Relaxed structures: In0.1875Al0.125Ga0.6875As/In0.1875Al0.8125As0.8125P0.1875 on GaAs(001)

Each layer is strained to the substrate's lattice, and an alloy is one quasirandom cell.

A superlattice of the two layers (Al21As43Ga17In10P5), relaxed in r2SCAN:
96
Lattice="7.9917 0 0 0 7.9917 0 0 0 34.6948" pbc="T T T"
In 0 0.044 0.706
Ga 7.978 3.957 0.659
In 3.991 0.004 0.806
Ga 4.004 3.99 0.789
As 1.951 3.983 2.149
As 6.036 3.983 2.167
As 1.964 0.005 2.378
As 6.022 0.005 2.375
Ga 6.022 2.049 3.683
Ga 1.964 2.055 3.676
Ga 1.953 5.931 3.656
Ga 6.032 5.936 3.662
As 3.991 2.101 5.033
As 3.992 5.886 5.009
As 7.99 2.007 5.14
As 7.989 5.979 5.133
Ga 0 3.996 6.544
Ga 3.995 4.001 6.531
In 3.992 7.982 6.542
Al -0.001 7.986 6.563
As 1.997 3.987 7.944
As 5.994 3.996 7.943
As 1.9 7.985 8.084
As 6.085 7.989 8.081
Al 1.976 2.04 9.42
Ga 6.014 2.049 9.423
Ga 1.977 5.934 9.419
Ga 6.014 5.939 9.422
As 3.992 2.093 10.788
As 3.995 5.9 10.792
As 0.004 2.107 10.859
As 0 5.885 10.86
In 4 0.002 12.306
Ga 3.994 3.996 12.308
In 7.99 -0.001 12.373
Ga 0.002 3.997 12.392
As 2.035 3.996 13.793
As 5.958 3.998 13.777
As 2.033 7.99 13.957
As 5.961 7.99 13.962
Ga 2.047 2.032 15.279
Ga 5.949 2.045 15.268
Ga 5.943 5.946 15.275
Ga 2.052 5.959 15.285
As 7.989 2.025 16.584
As 7.988 5.966 16.584
As 4.005 2.023 16.773
As 4.004 5.967 16.793
Al 4.042 0.01 18.191
In 0.007 3.997 18.23
Al 3.996 3.983 18.241
In 7.953 7.991 18.186
As 2.102 0.008 19.667
P 5.891 0.008 19.671
As 5.906 3.983 19.748
As 2.09 3.981 19.767
Al 5.947 6.058 21.042
Al 5.992 1.927 21.083
Al 1.993 1.955 21.136
Al 2.041 6.028 21.096
P 7.973 1.879 22.413
As 7.975 6.111 22.406
As 4.011 1.978 22.534
As 4.013 6.014 22.538
Al 7.948 0.04 23.916
Al 4.007 3.994 23.915
In 7.984 3.961 23.879
Al 4.04 0.004 23.96
As 2.003 0.009 25.31
P 5.989 0.01 25.314
As 2.101 3.994 25.417
As 5.893 3.995 25.422
Al 5.948 1.93 26.73
Al 5.952 6.07 26.723
Al 2.052 1.964 26.776
Al 2.048 6.035 26.769
As 7.981 1.96 28.046
As 7.981 6.039 28.044
As 4.016 1.95 28.253
As 4.016 6.047 28.256
Al 4.01 3.992 29.619
In 7.976 4.001 29.611
In 7.956 0.002 29.734
Al 4.04 0.011 29.761
As 2.09 3.989 31.117
As 5.897 3.991 31.143
As 2.089 0.013 31.237
P 5.903 0.013 31.236
Al 5.953 6.004 32.526
Al 1.981 2.046 32.594
Al 5.999 1.997 32.564
Al 2.029 5.954 32.557
P 7.979 2.087 33.888
As 7.98 5.913 33.888
As 3.998 2.087 33.975
As 4 5.906 33.983
